Relaxed structures: LiScTe2

In LiScTe2, a fraction x of the Sc atoms was replaced by In. Every composition used one cell of 16 atoms with 4 of these sites, and the atoms and the lattice relaxed.

LiScTe2 (Pnnm), relaxed in HSE06:
{"group": "Pnnm", "cell": {"a": 6.811, "b": 7.196, "c": 4.14}, "sites": [["Li", "2a", 0, 0, 0], ["Sc", "2d", 0, 0.5, 0.5], ["Te", "4g", 0.2422, 0.3336, 0]]}

Li4Sc3InTe8 (C2/m), relaxed in PBEsol:
{"group": "C2/m", "cell": {"a": 13.473, "b": 8.301, "c": 9.814, "beta": 133.14}, "sites": [["In", "2c", 0, 0, 0.5], ["Li", "4e", 0.25, 0.25, 0], ["Li", "4i", 0.2431, 0, 0.4947], ["Sc", "2d", 0, 0.5, 0.5], ["Sc", "4g", 0, 0.2451, 0], ["Te", "4i", 0.1992, 0.5, 0.158], ["Te", "4i", 0.2058, 0, 0.1651], ["Te", "8j", 0.0391, 0.2573, 0.3318]]}

Li4Sc3InTe8 (C2/m), relaxed in r2SCAN:
{"group": "C2/m", "cell": {"a": 13.732, "b": 8.403, "c": 9.951, "beta": 133.28}, "sites": [["In", "2c", 0, 0, 0.5], ["Li", "4e", 0.25, 0.25, 0], ["Li", "4i", 0.2448, 0, 0.4963], ["Sc", "2d", 0, 0.5, 0.5], ["Sc", "4g", 0, 0.2465, 0], ["Te", "4i", 0.1983, 0.5, 0.1604], ["Te", "4i", 0.2042, 0, 0.1666], ["Te", "8j", 0.0364, 0.255, 0.3313]]}

Li2ScInTe4 (Fdd2), relaxed in PBEsol:
{"group": "Fdd2", "cell": {"a": 13.557, "b": 14.345, "c": 8.407}, "sites": [["In", "8a", 0, 0, 0.2465], ["Li", "16b", 0.0035, 0.253, 0.499], ["Sc", "8a", 0, 0, 0.7554], ["Te", "16b", 0.1199, 0.0816, 0.5063], ["Te", "16b", 0.1234, 0.0835, 0.9937]]}

Li2ScInTe4 (Fdd2), relaxed in r2SCAN:
{"group": "Fdd2", "cell": {"a": 13.788, "b": 14.538, "c": 8.492}, "sites": [["In", "8a", 0, 0, 0.2479], ["Li", "16b", 0.003, 0.2522, 0.499], ["Sc", "8a", 0, 0, 0.7539], ["Te", "16b", 0.1178, 0.0824, 0.5046], ["Te", "16b", 0.1205, 0.0842, 0.9955]]}

Li4ScIn3Te8 (C2/m), relaxed in PBEsol:
{"group": "C2/m", "cell": {"a": 13.627, "b": 8.457, "c": 9.865, "beta": 132.81}, "sites": [["In", "2a", 0, 0, 0], ["In", "4h", 0, 0.2533, 0.5], ["Li", "4f", 0.25, 0.25, 0.5], ["Li", "4i", 0.2496, 0.5, 0.9932], ["Sc", "2b", 0, 0.5, 0], ["Te", "4i", 0.0353, 0, 0.3326], ["Te", "4i", 0.0379, 0.5, 0.3319], ["Te", "8j", 0.2005, 0.2555, 0.163]]}

Li4ScIn3Te8 (C2/m), relaxed in r2SCAN:
{"group": "C2/m", "cell": {"a": 13.866, "b": 8.518, "c": 10.007, "beta": 132.8}, "sites": [["In", "2a", 0, 0, 0], ["In", "4h", 0, 0.2523, 0.5], ["Li", "4f", 0.25, 0.25, 0.5], ["Li", "4i", 0.2499, 0.5, 0.9944], ["Sc", "2b", 0, 0.5, 0], ["Te", "4i", 0.0323, 0, 0.3319], ["Te", "4i", 0.0343, 0.5, 0.3309], ["Te", "8j", 0.1986, 0.254, 0.1647]]}

LiInTe2 (Pnnm), relaxed in HSE06:
{"group": "Pnnm", "cell": {"a": 6.943, "b": 7.427, "c": 4.238}, "sites": [["In", "2d", 0, 0.5, 0.5], ["Li", "2a", 0, 0, 0], ["Te", "4g", 0.2278, 0.332, 0]]}

LiInTe2 (Pnnm), relaxed in PBEsol:
{"group": "Pnnm", "cell": {"a": 6.849, "b": 7.359, "c": 4.23}, "sites": [["In", "2d", 0, 0.5, 0.5], ["Li", "2a", 0, 0, 0], ["Te", "4g", 0.2343, 0.3322, 0]]}

LiInTe2 (Pnnm), relaxed in r2SCAN:
{"group": "Pnnm", "cell": {"a": 6.986, "b": 7.454, "c": 4.254}, "sites": [["In", "2d", 0, 0.5, 0.5], ["Li", "2a", 0, 0, 0], ["Te", "4g", 0.2284, 0.3318, 0]]}
